Relaxed surfaces of Sc2Al7Ta4 (R-3m)

Miller indices refer to the conventional cell with roughly a = 5.2 Å, c = 28.5 Å. A slab's termination, or an adsorbate's site, needn't be the most stable one. Unless it was free, the lattice is the bulk crystal's, which may come from another functional.

A (0001) slab (7 Al, 2 Sc and 4 Ta atoms), relaxed in r2SCAN with the first 6 atoms held:
13
Lattice="5.2029 0 0 -2.6015 4.5059 0 0 0 22.6175" pbc="T T F"
Sc 0 0 6.343
Al 2.601 1.502 6.559
Sc 0 3.004 7.41
Al 1.29 0.745 9.047
Al 3.913 0.745 9.047
Al 2.601 3.017 9.047
Ta 0 3.004 10.316
Ta 2.601 1.502 11.424
Ta 0 0 11.468
Ta 0 3.004 12.859
Al 1.305 0.753 13.902
Al 3.898 0.753 13.902
Al 2.601 3 13.902

A (0001) slab (7 Al, 2 Sc and 4 Ta atoms), relaxed in r2SCAN with the first 7 atoms held:
13
Lattice="5.2029 0 0 -2.6015 4.5059 0 0 0 22.6175" pbc="T T F"
Al 1.306 0.754 6.199
Al 3.897 0.754 6.199
Al 2.601 2.997 6.199
Ta 0 3.004 7.308
Ta 0 0 8.598
Ta 2.601 1.502 8.673
Ta 0 3.004 9.875
Al 1.291 0.746 11.075
Al 3.912 0.746 11.075
Al 2.601 3.015 11.075
Sc 0 3.004 12.71
Al 2.601 1.502 13.564
Sc 0 0 13.781

A (0001) slab with H added as an adsorbate (21 Al, 1 H, 6 Sc and 12 Ta atoms), relaxed in r2SCAN with the first 21 atoms held:
40
Lattice="0 9.0117 0 -7.8044 4.5059 0 0 0 22.6175" pbc="T T F"
Al -1.306 0.754 6.199
Al -2.601 2.997 6.199
Al -6.498 5.26 6.199
Al -3.908 5.26 6.199
Al -1.295 5.26 6.199
Al -5.203 7.503 6.199
Al 0 7.503 6.199
Al -6.509 9.766 6.199
Al -3.897 9.766 6.199
Ta -5.203 3.004 7.308
Ta 0 3.004 7.308
Ta -2.601 7.51 7.308
Ta 0 0 8.598
Ta -2.601 4.506 8.598
Ta -5.203 9.012 8.598
Ta -2.601 1.502 8.673
Ta -5.203 6.008 8.673
Ta 0 6.008 8.673
Ta -5.203 3.004 9.875
Ta 0 3.004 9.875
Ta -2.601 7.51 9.875
Al -1.29 0.752 11.076
Al -2.603 3.018 11.074
Al -3.896 5.249 11.074
Al -6.51 5.256 11.076
Al -1.314 5.258 11.066
Al -5.199 7.521 11.08
Al -0.001 7.531 11.057
Al -6.497 9.754 11.083
Al -3.908 9.758 11.071
Sc -7.799 7.507 12.723
Sc -2.594 7.509 12.709
Sc -5.208 12.007 12.728
Al -0.019 6.091 13.529
Al -2.592 1.513 13.567
Al -5.199 6.021 13.586
Sc -0.006 0.018 13.786
Sc -2.575 4.51 13.772
Sc -5.126 9.014 13.766
H -0.513 4.441 14.165

A (0001) slab with H added as an adsorbate (21 Al, 1 H, 6 Sc and 12 Ta atoms), relaxed in r2SCAN with the first 21 atoms held:
40
Lattice="0 9.0117 0 -7.8044 4.5059 0 0 0 22.6175" pbc="T T F"
Al -1.306 0.754 6.199
Al -2.601 2.997 6.199
Al -6.498 5.26 6.199
Al -3.908 5.26 6.199
Al -1.295 5.26 6.199
Al -5.203 7.503 6.199
Al 0 7.503 6.199
Al -6.509 9.766 6.199
Al -3.897 9.766 6.199
Ta -5.203 3.004 7.308
Ta 0 3.004 7.308
Ta -2.601 7.51 7.308
Ta 0 0 8.598
Ta -2.601 4.506 8.598
Ta -5.203 9.012 8.598
Ta -2.601 1.502 8.673
Ta -5.203 6.008 8.673
Ta 0 6.008 8.673
Ta -5.203 3.004 9.875
Ta 0 3.004 9.875
Ta -2.601 7.51 9.875
Al -2.6 3.01 11.076
Al -6.511 5.249 11.076
Al -3.882 5.245 11.052
Al -1.305 5.252 11.076
Al -5.2 7.52 11.076
Al -0.001 7.52 11.075
Al -6.492 9.759 11.079
Al -3.912 9.759 11.075
Al -1.292 9.755 11.079
Sc -0.019 3.015 12.702
Sc -2.602 7.511 12.726
Sc -5.204 12.015 12.726
Al -5.102 5.949 13.512
Al -7.794 10.525 13.584
Al -2.606 10.499 13.584
Sc -7.788 4.535 13.776
Sc -2.579 4.493 13.786
Sc -5.22 8.982 13.776
H -6.552 6.787 14.21
